Relaxed structures: amorphous SiO2/HfO2 with an oxide layer of 75% V and 25% Ra

Each slab has the added oxide between SiO2 below and HfO2 above. Learned potentials melted, quenched and relaxed it. DFT then relaxed only its middle, for up to 12 steps.

A slab (Hf24O113Ra2Si24V6), relaxed in r2SCAN:
169
Lattice="10.5 0 0 0 10.5 0 0 0 30" pbc="T T F"
O 7.487 4.775 5.312
O 4.785 4.361 5.422
O 6.222 2.207 5.584
O 9.976 4.324 5.746
O 2.153 3.563 5.781
O 9.567 6.902 5.777
Si 6.265 3.812 5.871
O 1.538 8.068 5.997
O 0.274 1.742 6.071
Si 8.825 5.439 6.075
O 6.051 10.086 6.144
O 8.296 1.01 6.238
O 9.984 9.557 6.166
Si 0.625 3.317 6.316
Si 3.409 4.463 6.304
O 2.889 5.972 6.326
O 4.306 8.141 6.401
Si 10.488 8.053 6.515
Si 6.728 1.001 6.568
Si 9.77 0.587 6.659
Si 2.859 7.511 6.766
Si 5.507 8.925 7.147
O 6.395 3.799 7.491
O 8.242 5.737 7.562
O 6.797 7.999 7.586
O 3.838 4.085 7.838
O 0.604 3.731 7.87
O 6.477 1.127 8.196
O 0.049 7.833 8.167
O 9.853 0.628 8.266
O 2.609 7.785 8.35
Si 7.15 6.618 8.379
Si 5.287 4.387 8.5
O 4.895 9.647 8.466
O 5.663 5.964 8.567
Si 1.281 7.245 9.068
O 1.478 5.663 9.181
Si 6.048 0.049 9.3
Si 0.755 4.243 9.383
Si 9.127 0.274 9.721
O 7.607 10.094 9.715
O 7.716 7.083 9.802
O 5.218 3.886 10.026
O 9.815 4.577 10.097
O 1.618 3.237 10.371
O 5.112 0.544 10.517
O 1.156 7.808 10.548
O 8.973 1.657 10.593
O 10.208 9.931 10.619
O 2.443 10.052 10.722
Si 1.082 9.271 11.19
Si 3.798 0.157 11.392
O 3.522 5.441 11.448
Si 7.285 6.923 11.357
Si 5.019 4.677 11.472
O 6.086 5.896 11.486
Si 9.719 5.139 11.633
Si 1.974 2.634 11.859
O 3.245 1.607 11.959
O 0.724 5.597 11.981
O 8.677 6.319 11.98
O 6.805 8.327 12.015
V 9.453 2.123 12.237
O 0.679 1.77 12.36
O 9.269 3.838 12.529
Si 2.269 5.418 12.47
O 4.4 9.622 12.506
O 5.223 3.715 12.683
O 1.132 9.015 12.79
O 2.232 3.828 12.944
Si 5.84 9.036 13.147
O 8.742 1.323 13.41
O 2.415 6.669 13.516
Si 1.436 7.917 13.963
O 6.503 10.222 13.953
O 5.461 7.77 14.174
Ra 4.836 1.92 14.305
O 10.489 7.244 14.385
O 2.083 8.675 15.247
O 9.168 4.77 15.402
V 10.192 6.108 15.718
O 0.16 2.443 15.926
V 5.067 7.827 15.901
O 2.733 3.491 16.07
O 5.045 4.284 16.127
O 4.756 9.367 16.221
O 2.545 0.816 16.253
O 6.954 2.44 16.299
Ra 7.916 9.997 16.288
O 1.156 5.62 16.401
O 3.723 6.835 16.363
V 1.71 2.233 16.615
O 0.137 9.819 16.615
Hf 9.016 3.222 16.858
V 1.611 9.293 16.887
O 9.498 6.928 17.027
O 6.429 7.373 16.961
V 6.005 3.502 17.228
Hf 3.212 5.141 17.171
O 7.381 4.466 17.802
O 8.967 1.544 17.873
O 1.446 7.872 17.877
O 9.854 4.29 18.293
O 1.858 2.362 18.35
O 4.981 2.694 18.373
O 4.892 5.26 18.541
O 2.14 10.168 18.5
Hf 0.191 6.254 18.638
O 1.942 5.064 18.729
Hf 6.762 6.327 18.701
O 5.14 10.475 18.691
O 8.671 9.552 18.794
Hf 3.553 1.097 18.97
O 8.688 6.397 19.412
Hf 8.843 0.976 19.783
O 3.614 8.047 19.942
O 7.58 2.553 20.012
O 6.659 7.841 19.957
O 0.238 7.713 20.115
Hf 1.886 8.943 20.118
Hf 1.543 3.627 20.208
Hf 4.92 3.998 20.244
Hf 8.756 4.113 20.163
Hf 5.244 9.242 20.212
O 10.262 2.559 20.299
Hf 8.784 8.458 20.326
O 3.404 2.566 20.378
O 6.789 5.052 20.558
O 0.114 5.115 20.66
O 10.322 10.249 20.705
O 7.157 10.331 20.742
O 3.427 10.468 20.698
O 3.418 5.055 20.785
O 1.724 3.915 22.325
O 5.227 3.912 22.324
O 8.722 3.914 22.323
O 1.729 9.165 22.329
O 5.222 9.163 22.323
O 8.723 9.163 22.326
O 1.724 1.192 22.521
O 5.222 1.191 22.522
O 8.724 1.19 22.52
O 1.725 6.443 22.52
O 5.225 6.44 22.518
O 8.725 6.442 22.52
Hf 3.473 0.078 22.811
Hf 6.972 0.078 22.808
Hf 10.474 0.079 22.811
Hf 3.474 5.328 22.806
Hf 6.973 5.328 22.806
Hf 10.474 5.33 22.807
Hf 1.724 2.665 23.91
Hf 5.224 2.666 23.911
Hf 8.723 2.666 23.908
Hf 1.726 7.914 23.912
Hf 5.225 7.915 23.908
Hf 8.725 7.915 23.911
O 3.472 1.519 24.337
O 6.974 1.52 24.332
O 10.473 1.52 24.335
O 3.475 3.961 24.282
O 6.974 3.962 24.284
O 10.471 3.962 24.281
O 3.476 6.767 24.333
O 6.975 6.769 24.332
O 10.475 6.769 24.334
O 3.477 9.21 24.288
O 6.971 9.211 24.282
O 10.473 9.211 24.286

A slab (Hf24O113Ra2Si24V6), relaxed in r2SCAN:
169
Lattice="10.5 0 0 0 10.5 0 0 0 30" pbc="T T F"
O 8.751 1.072 5.227
O 0.899 1.515 5.343
O 9.747 3.645 5.434
O 7.981 8.925 5.504
O 6.188 0.344 5.704
O 9.071 6.394 5.711
O 3.649 1.097 5.758
Si 9.928 2.061 5.814
Si 7.746 10.481 5.944
O 7.373 4.471 6.083
Si 8.949 4.845 6.216
Si 2.13 1.106 6.342
Si 8.864 7.868 6.386
O 10.311 8.581 6.465
Si 5.07 1.144 6.557
O 5.533 2.681 6.723
O 1.906 10.106 6.918
Si 6.373 3.944 7.234
O 9.815 1.931 7.443
O 8.029 0.079 7.55
O 2.064 2.247 7.475
O 5.334 5.141 7.574
Si 0.784 9.171 7.602
O 9.45 4.824 7.773
O 8.181 7.773 7.871
O 4.922 0.519 8.057
O 1.421 7.861 8.287
Si 9.256 0.728 8.382
O 7.304 3.575 8.527
O 10.433 10.126 8.614
O 3.167 4.187 8.724
Si 4.35 5.271 8.843
Si 2.384 2.801 8.939
O 3.718 6.763 8.922
Si 8.452 4.621 9.061
Si 7.564 7.549 9.309
Si 2.583 7.773 9.402
O 6.038 8.057 9.395
Si 4.791 1.088 9.598
O 7.692 5.958 9.578
O 3.498 9.086 9.596
O 3.293 1.703 9.728
O 0.975 2.897 9.667
O 8.786 1.194 9.838
O 5.689 2.244 10.328
O 9.259 4.096 10.334
O 8.469 8.436 10.282
Si 4.954 8.846 10.311
O 4.995 5.103 10.363
O 5.367 10.387 10.52
O 1.947 7.444 10.826
Si 0.103 3.417 10.902
Si 8.995 1.104 11.452
O 1.032 4.499 11.633
O 4.857 8.16 11.75
O 10.147 2.186 11.846
Si 8.987 8.595 11.797
Si 6.128 2.139 11.903
O 9.454 10.142 11.937
Si 5.022 4.839 11.957
O 10.182 7.537 12.032
O 7.586 1.51 12.123
O 6.156 3.716 12.337
Si 1.263 7.639 12.266
O 3.533 4.502 12.544
O 7.842 8.178 12.799
O 5.034 1.54 12.933
Si 1.974 4.859 12.892
O 5.771 5.932 12.941
O 1.471 9.037 13.062
O 1.863 6.443 13.162
Hf 5.984 8.079 13.367
O 6.053 9.928 14.005
O 8.624 4.604 14.106
Si 4.963 0.578 14.248
O 1.233 4.142 14.153
O 3.471 10.37 14.219
V 6.95 5.173 14.271
V 2.067 9.457 14.676
O 4.664 7.725 14.835
O 7.146 6.675 14.903
V 10.209 4.601 15.011
O 6.161 4.3 15.46
O 2.177 7.944 15.473
O 9.225 0.91 15.586
O 5.088 1.235 15.705
O 10.443 6.138 15.661
O 1.088 10.32 15.673
O 10.091 3.594 16.274
V 4.178 8.015 16.419
V 8.59 1.034 17.039
O 3.623 6.543 16.954
O 3.37 9.609 17.036
O 7.219 10.469 17.03
O 1.686 4.654 17.126
Hf 1.545 6.661 17.072
Ra 8.258 7.912 17.199
O 7.874 2.558 17.257
O 5.551 8.469 17.299
O 1.365 1.91 17.401
Hf 5.196 0.245 17.5
Hf 6.276 3.835 17.551
O 0.637 8.38 17.661
O 7.732 5.22 17.794
V 0.874 3.393 17.94
Hf 1.454 10.347 17.88
O 9.839 0.405 18.346
O 5.429 2.103 18.348
O 10.087 6.202 18.631
O 5.196 5.051 18.668
O 3.025 0.764 18.922
O 9.99 3.328 18.958
O 2.268 6.741 19.041
O 5.951 10.302 19.341
Hf 8.749 4.887 19.395
O 1.971 3.655 19.47
Hf 0.402 7.676 19.747
O 7.081 3.469 19.807
O 1.239 9.533 19.812
O 9.252 8.723 20.117
Hf 6.24 1.525 20.203
Hf 9.795 0.085 20.449
Hf 2.771 2.036 20.439
Hf 2.703 5.32 20.455
Ra 3.989 8.964 20.502
Hf 5.826 4.944 20.551
O 7.668 5.934 20.737
O 4.133 3.7 20.783
O 8.069 1.04 20.939
O 0.947 1.318 21.024
O 4.375 6.356 21.039
O 4.476 1.142 21.111
O 1.013 6.296 21.115
O 2.679 4.985 22.694
O 6.181 4.987 22.692
O 9.688 4.993 22.697
O 2.681 10.237 22.69
O 6.185 10.236 22.69
O 9.68 10.242 22.692
O 2.682 2.263 22.887
O 6.184 2.263 22.886
O 9.683 2.27 22.883
O 2.683 7.512 22.889
O 6.184 7.513 22.887
O 9.684 7.518 22.886
Hf 4.432 1.15 23.174
Hf 0.93 1.152 23.172
Hf 7.934 1.15 23.175
Hf 0.932 6.4 23.181
Hf 4.433 6.399 23.177
Hf 7.935 6.401 23.176
Hf 2.682 3.735 24.277
Hf 6.184 3.734 24.276
Hf 9.684 3.736 24.278
Hf 2.684 8.986 24.274
Hf 6.185 8.986 24.275
Hf 9.684 8.988 24.276
O 4.431 5.027 24.65
O 7.93 5.028 24.648
O 0.931 10.28 24.645
O 4.433 10.278 24.646
O 0.931 2.586 24.701
O 4.433 2.586 24.7
O 7.935 2.587 24.703
O 0.933 5.029 24.657
O 0.933 7.84 24.704
O 4.434 7.837 24.701
O 7.935 7.837 24.703
O 7.931 10.279 24.651

A slab (Hf24O113Ra2Si24V6), relaxed in r2SCAN:
169
Lattice="10.5 0 0 0 10.5 0 0 0 31" pbc="T T F"
O 8.5 3.417 5.292
O 6.526 1.433 5.81
Si 7.221 2.867 6.211
O 3.839 0.305 6.38
O 5.876 3.805 6.424
Si 9.366 3.855 6.681
Si 5.399 0.698 6.776
O 9.153 5.465 6.834
O 0.466 3.497 6.901
O 6.089 9.77 7.044
O 1.533 9.385 7.231
Si 2.679 0.043 7.528
O 3.312 3.668 7.524
O 8.234 2.994 7.564
O 7.688 7.738 7.622
Si 4.943 3.433 7.735
O 1.906 1.447 7.759
Si 1.785 3.06 7.826
O 5.182 1.82 7.967
Si 8.811 6.591 7.954
O 10.291 7.312 8.147
Si 6.584 8.789 8.211
Si 1.046 8.331 8.41
O 5.242 8.067 8.834
O 5.672 4.279 8.915
O 2.461 7.602 8.853
O 3.459 9.999 8.874
O 8.081 5.749 9.152
O 1.367 3.552 9.323
O 7.314 9.8 9.26
Si 3.756 8.474 9.405
O 0.505 9.265 9.624
Si 5.302 4.458 10.474
O 3.804 5.023 10.542
Si 7.796 6.071 10.728
Si 1.121 3.132 10.826
Si 7.642 9.308 10.769
O 7.828 7.685 10.895
O 1.927 1.758 10.986
O 3.855 8.545 11.03
O 6.319 5.546 11.086
O 10.049 2.989 11.156
Si 10.476 9.399 11.151
O 9.014 10.017 11.156
O 5.314 3.098 11.359
O 2.07 6.544 11.52
O 8.789 5.23 11.736
O 6.523 9.882 11.729
Si 2.906 5.218 11.865
O 0.013 7.98 11.934
O 1.747 4.094 11.951
O 7.702 2.793 12.246
Si 9.03 3.679 12.199
O 0.751 10.354 12.171
Si 1.9 0.93 12.351
O 3.308 0.22 12.476
Si 3.637 9.136 12.533
Si 6.15 2.747 12.711
Si 1.3 7.351 12.662
O 3.747 5.278 13.229
O 5.74 1.301 13.272
O 2.394 8.393 13.258
Si 6.128 10.222 13.255
O 4.921 9.144 13.506
O 1.498 1.843 13.66
O 9.678 3.495 13.719
O 5.933 3.904 13.828
O 0.845 6.369 13.852
O 7.264 9.97 14.346
V 0.421 2.739 14.691
V 4.587 4.626 14.771
O 3.788 3.361 15.225
V 1.536 5.812 15.384
O 1.199 4.018 15.46
O 3.153 6.079 15.633
O 10.45 1.755 15.968
V 7.039 10.022 16.149
O 5.55 5.181 16.213
O 0.744 6.698 16.464
O 6.009 0.879 16.668
O 6.363 8.622 16.668
O 2.087 0.059 16.776
O 8.551 10.023 16.77
V 1.051 1.095 17.44
Ra 8.735 7.482 17.566
V 5.636 4.779 17.943
O 5.509 3.044 18.042
Ra 2.827 8.021 17.996
O 1.89 2.522 18.05
Si 5.712 1.411 18.183
O 7.059 5.422 18.577
O 4.322 5.518 18.694
O 0.457 0.389 18.816
O 4.401 0.715 18.842
O 0.836 4.856 18.775
O 0.454 7.653 18.893
O 7.013 1.1 19.085
Si 1.464 3.504 19.31
Hf 0.3 6.274 20.173
O 0.503 2.647 20.34
O 2.701 3.88 20.347
O 8.818 7.247 20.334
O 2.327 9.415 20.526
O 9.255 4.732 20.644
O 2.381 6.624 20.566
O 5.693 6.789 20.645
O 5.811 9.426 20.586
Hf 4.072 0.089 20.739
O 5.856 4.278 20.677
O 9.257 10.071 20.82
Hf 7.34 0.34 20.886
Hf 4.087 5.522 20.911
Hf 7.483 5.735 20.902
Hf 0.707 0.409 21.01
O 2.605 1.304 21.384
O 5.446 1.327 21.556
O 7.866 2.058 21.776
Hf 9.478 3.293 22.067
O 0.375 7.191 22.054
Hf 2.267 8.086 22.13
Hf 9.185 8.372 22.091
Hf 2.089 3.041 22.2
Hf 6.016 3.081 22.205
Hf 5.733 8.142 22.193
O 0.341 1.769 22.522
O 3.998 6.929 22.465
O 7.531 7.091 22.452
O 4.019 4.085 22.555
O 0.644 4.406 22.62
O 7.605 4.415 22.634
O 4.03 9.504 22.58
O 0.635 9.595 22.588
O 7.445 9.628 22.629
O 2.297 3.185 24.281
O 5.793 3.189 24.284
O 9.299 3.192 24.279
O 2.298 8.437 24.272
O 5.798 8.44 24.276
O 9.297 8.442 24.28
O 2.299 0.463 24.475
O 5.8 0.468 24.469
O 9.299 0.468 24.467
O 2.297 5.711 24.468
O 5.799 5.715 24.471
O 9.296 5.719 24.478
Hf 0.545 4.6 24.763
Hf 4.048 4.596 24.762
Hf 7.548 4.603 24.765
Hf 4.05 9.85 24.759
Hf 0.548 9.851 24.759
Hf 7.549 9.851 24.759
Hf 2.299 1.934 25.865
Hf 5.799 1.933 25.865
Hf 9.3 1.935 25.861
Hf 2.299 7.184 25.856
Hf 5.799 7.187 25.86
Hf 9.299 7.189 25.865
O 0.544 3.227 26.237
O 4.044 3.229 26.241
O 7.55 3.227 26.235
O 0.55 8.479 26.231
O 4.047 8.479 26.23
O 7.548 8.481 26.233
O 0.547 0.785 26.288
O 4.051 0.787 26.286
O 7.549 0.786 26.287
O 0.55 6.038 26.289
O 4.048 6.037 26.282
O 7.546 6.039 26.293

A slab (Hf24O113Ra2Si24V6), relaxed in r2SCAN:
169
Lattice="10.5 0 0 0 10.5 0 0 0 30" pbc="T T F"
O 1.021 2.878 5.282
O 8.848 3.365 5.262
O 9.662 0.844 5.412
O 3.728 3.622 5.447
O 8.934 8.699 5.409
O 1.872 5.429 5.469
O 8.555 5.945 5.491
O 6.349 4.383 5.744
O 5.6 1.878 5.75
Si 10.038 2.383 5.802
Si 2.183 3.877 5.877
Si 7.954 4.515 6.008
O 3.03 7.819 6.096
Si 8.817 10.15 6.144
Si 5.149 3.364 6.196
Si 9.135 7.288 6.211
O 4.617 9.996 6.264
O 7.244 10.468 6.261
Si 1.817 6.752 6.424
O 0.26 7.228 6.388
Si 5.798 0.552 6.641
Si 4.233 8.568 6.931
O 5.679 7.827 7.126
O 10.024 2.492 7.43
O 2.139 3.711 7.498
O 8.171 4.303 7.623
O 8.223 7.359 7.57
O 9.385 9.998 7.645
O 4.959 3.397 7.823
O 2.187 6.271 7.935
O 5.723 0.973 8.223
Si 6.803 7.678 8.295
Si 9.48 3.697 8.371
O 3.749 8.803 8.445
O 1.15 9.013 8.443
O 0.044 4.913 8.474
Si 1.66 4.864 8.53
Si 10.202 9.527 8.927
Si 5.296 2.331 9.02
O 6.274 6.493 9.286
O 7.068 8.938 9.341
Si 2.454 8.819 9.366
O 9.509 8.337 9.819
O 10.351 0.289 9.928
O 6.507 2.918 9.937
O 9.298 3.157 9.865
O 2.174 4.605 10.016
O 4.084 2.053 10.085
O 2.322 7.476 10.26
O 2.606 10.008 10.432
Si 8.109 8.672 10.609
Si 6.12 6.547 10.909
O 4.696 7.162 11.394
O 7.384 7.465 11.433
Si 10.007 0.232 11.518
Si 9.509 3.199 11.468
Si 6.523 3.504 11.462
O 6.098 5.058 11.484
Si 1.863 4.471 11.601
Si 3.106 7.223 11.64
O 8.59 9.877 11.616
Si 3.914 2.151 11.724
O 0.261 4.206 11.841
O 9.856 1.737 12.036
Si 2.4 10.034 12.044
O 2.767 3.238 12.086
O 8.032 3.517 12.072
O 5.385 2.639 12.266
O 2.407 5.883 12.287
O 0.794 10.124 12.309
O 3.394 0.766 12.435
O 2.845 8.534 12.61
O 7.036 9.864 14.853
O 2.749 4.214 14.978
O 6.199 7.221 15.051
O 9.556 0.715 15.216
Ra 2.385 7.107 15.234
O 1.814 10.357 15.17
O 4.236 8.956 15.531
V 5.919 8.676 15.694
O 5.591 3.371 15.777
V 8.041 0.397 15.856
O 10.408 8.121 16.095
O 5.207 0.65 16.218
Hf 3.218 0.132 16.503
V 3.189 4.165 16.535
Hf 0.325 10.146 16.576
O 7.442 1.775 16.727
O 4.187 5.501 16.756
O 9.474 5.749 16.767
V 5.572 2.198 16.885
O 3.604 2.321 17.101
O 8.54 9.818 17.055
O 1.764 4.785 17.342
Ra 6.777 5.461 17.315
O 2.17 9.023 17.274
O 1.424 1.112 17.436
V 9.868 7.163 17.42
O 6.289 8.46 17.391
O 5.889 2.966 18.562
O 0.611 6.899 18.628
O 0.054 9.556 18.598
O 8.568 7.452 18.654
O 3.527 0.098 18.799
Hf 7.425 9.271 18.935
O 6.204 0.479 19.015
Hf 2.332 2.012 19.009
O 8.322 3.398 19.06
O 3.438 3.841 19.079
O 8.537 0.564 19.169
O 3.1 7.189 19.206
Hf 2.045 5.355 19.322
Hf 2.029 9.079 19.29
V 7.43 1.974 19.523
O 0.902 3.359 19.512
O 5.755 5.582 19.949
O 1.378 0.653 20.168
O 5.888 8.729 20.166
Hf 4.767 0.146 20.43
Hf 4.902 3.803 20.416
Hf 10.057 0.01 20.465
Hf 9.751 3.862 20.511
Hf 4.635 7.144 20.506
Hf 9.857 7.182 20.466
O 0.606 5.54 20.712
O 3.695 1.928 20.797
O 0.689 8.672 20.831
O 8.582 8.941 20.822
O 6.372 2.167 20.878
O 8.969 1.968 20.993
O 3.442 5.388 21.026
O 8.628 5.521 20.952
O 3.48 9.063 20.961
O 4.631 0.209 22.614
O 9.878 0.206 22.594
O 4.629 3.707 22.613
O 9.879 3.701 22.598
O 4.632 7.203 22.612
O 9.879 7.207 22.596
O 2.103 0.205 22.801
O 7.35 0.202 22.798
O 2.105 3.701 22.804
O 7.35 3.704 22.791
O 2.106 7.207 22.803
O 7.351 7.202 22.788
Hf 3.221 1.953 23.099
Hf 8.468 1.954 23.076
Hf 3.222 5.455 23.096
Hf 8.469 5.453 23.076
Hf 3.22 8.956 23.096
Hf 8.467 8.953 23.075
Hf 0.627 0.203 24.184
Hf 5.886 0.201 24.195
Hf 0.631 3.7 24.186
Hf 5.886 3.703 24.193
Hf 0.63 7.204 24.184
Hf 5.888 7.2 24.191
O 9.835 8.959 24.55
O 1.778 1.95 24.62
O 4.592 1.957 24.573
O 7.035 1.954 24.609
O 9.836 1.952 24.551
O 1.777 5.453 24.613
O 4.591 5.454 24.572
O 7.035 5.453 24.607
O 9.837 5.454 24.55
O 7.034 8.947 24.609
O 1.776 8.953 24.617
O 4.59 8.956 24.568

A slab (Hf24O113Ra2Si24V6), relaxed in r2SCAN:
169
Lattice="10.5 0 0 0 10.5 0 0 0 30" pbc="T T F"
O 0.058 4.29 5.096
O 0.013 8.662 5.088
O 9.067 2.102 5.205
O 8.322 10.027 5.167
O 1.52 6.485 5.339
O 8.272 7.332 5.362
O 2.578 8.879 5.428
O 6.614 1.457 5.486
O 2.605 4.09 5.462
O 8.034 4.657 5.559
Si 9.034 8.709 5.738
Si 8.101 0.973 5.841
Si 9.26 3.594 5.765
Si 1.323 4.971 5.836
Si 1.286 8.006 5.817
O 4.25 2.17 5.946
O 4.821 10.1 5.852
O 4.728 7.453 5.982
Si 5.319 1.043 6.341
O 4.949 4.838 6.284
Si 3.943 8.838 6.278
Si 3.852 3.66 6.374
Si 8.076 6.075 6.366
Si 5.199 6.271 6.988
O 6.773 6.34 7.25
O 9.481 3.463 7.383
O 9.29 6.03 7.447
O 1.049 8.034 7.429
O 9.126 8.83 7.362
O 8.233 0.871 7.464
O 1.112 4.947 7.464
O 5.707 0.946 7.932
O 3.523 3.583 7.934
O 3.565 8.89 7.857
Si 10.117 4.784 8.086
O 4.507 6.543 8.436
Si 10.39 8.672 8.365
Si 7.152 0.854 8.683
O 1.491 1.993 8.711
O 0.326 10.121 8.933
Si 2.712 3.039 9.214
Si 3.499 8.536 9.458
Si 0.553 1.052 9.648
O 7.193 2.159 9.65
O 9.932 7.742 9.602
O 7.445 10.077 9.62
O 10.094 4.752 9.68
O 9.702 1.855 9.896
V 5.637 6.715 9.866
O 2.444 4.458 10.008
O 7.368 6.907 10.032
O 5.046 8.315 10.043
O 2.65 7.242 10.081
O 3.554 2.058 10.205
O 3.095 9.91 10.16
Si 8.791 7.436 10.706
Si 8.387 2.208 10.754
Si 2.96 5.773 10.817
O 4.664 5.752 10.926
Si 2.928 0.785 11.016
O 1.308 0.917 11.081
Si 9.696 4.723 11.279
Si 7.6 10.048 11.256
O 8.458 3.667 11.406
O 8.527 8.769 11.58
O 9.24 6.23 11.653
O 8.198 0.963 11.786
O 6.138 9.855 11.858
O 0.324 4.262 12.268
O 2.477 5.654 12.342
O 3.651 0.649 12.438
V 4.842 9.982 13.011
O 4.106 8.558 13.082
Si 1.637 4.455 13.269
O 2.357 3.062 13.4
O 5.525 0.029 14.466
Ra 4.512 6.279 14.463
O 5.603 3.714 14.73
O 1.33 5.07 14.715
O 6.712 8.023 14.927
Ra 1.326 1.853 15.681
O 4.027 1.53 15.851
O 2.449 7.153 15.86
Si 4.898 0.149 16.004
V 4.774 3.175 16.017
O 3.392 4.165 16.227
O 3.914 9.419 16.199
V 7.156 7.492 16.409
O 8.893 7.089 16.584
Hf 1.89 5.39 16.809
O 6.177 6.161 16.76
O 6.057 0.341 17.058
O 0.366 3.975 17.105
O 5.699 3.276 17.415
O 1.326 9.96 17.396
Hf 2.733 8.407 17.465
O 0.862 7.049 17.671
O 3.673 6.49 17.809
O 6.693 8.412 17.794
V 9.765 7.014 18.105
O 1.982 2.392 18.485
Hf 5.495 6.817 18.743
O 1.797 4.991 18.947
O 4.472 8.796 18.86
O 4.334 1.311 19.002
O 9.444 5.585 18.99
O 9.685 8.466 19.002
Hf 5.991 10.278 18.996
O 10.147 1.434 19.141
Hf 0.179 3.606 19.077
O 6.381 5.052 19.276
Hf 0.638 10.09 19.252
O 6.858 1.68 19.427
Hf 5.663 3.208 19.462
O 2.033 8.641 19.533
V 2.939 1.919 19.745
O 7.799 10.009 19.786
O 8.849 3.421 20.135
O 7.157 7.231 20.099
O 4.154 6.695 20.436
O 2.067 0.657 20.497
Hf 8.563 1.345 20.501
O 3.822 3.359 20.471
Hf 2.624 5.247 20.753
Hf 8.006 5.293 20.757
Hf 3.599 8.647 20.822
Hf 8.523 8.45 20.941
O 1.136 3.612 21.049
O 5.092 10.079 20.962
O 10.038 9.961 21.099
O 6.376 3.64 21.356
O 9.415 6.762 21.36
O 1.56 6.492 21.683
O 7.274 0.929 22.164
O 9.712 1.562 22.336
O 2.265 9.23 22.353
O 9.316 4.624 22.489
O 7.175 5.825 22.563
O 7.347 8.656 22.619
O 3.758 5.039 22.679
O 4.663 8.414 22.761
Hf 0.266 3.208 22.925
Hf 5.25 3.521 22.946
Hf 5.692 10.259 23.028
Hf 0.551 10.363 22.96
O 4.555 1.599 23.101
Hf 0.158 6.47 23.182
O 10.2 8.439 23.297
O 1.579 1.759 23.452
Hf 5.83 6.943 23.708
Hf 8.249 1.444 23.871
O 1.194 4.665 23.931
O 6.883 2.939 23.992
Hf 8.038 4.752 24.088
Hf 3.037 8.579 24.163
Hf 8.422 8.723 24.329
O 5.76 5.015 24.394
O 1.741 6.993 24.389
Hf 3.165 1.35 24.534
O 9.346 3.133 24.513
Hf 3.048 5.252 24.494
O 7.072 10.401 24.536
O 9.57 10.495 24.481
O 9.121 6.412 24.574
O 1.843 10.142 24.693
O 4.356 10.16 24.654
O 4.126 6.965 24.927
O 3.495 3.3 25.008
O 6.888 7.701 25.101
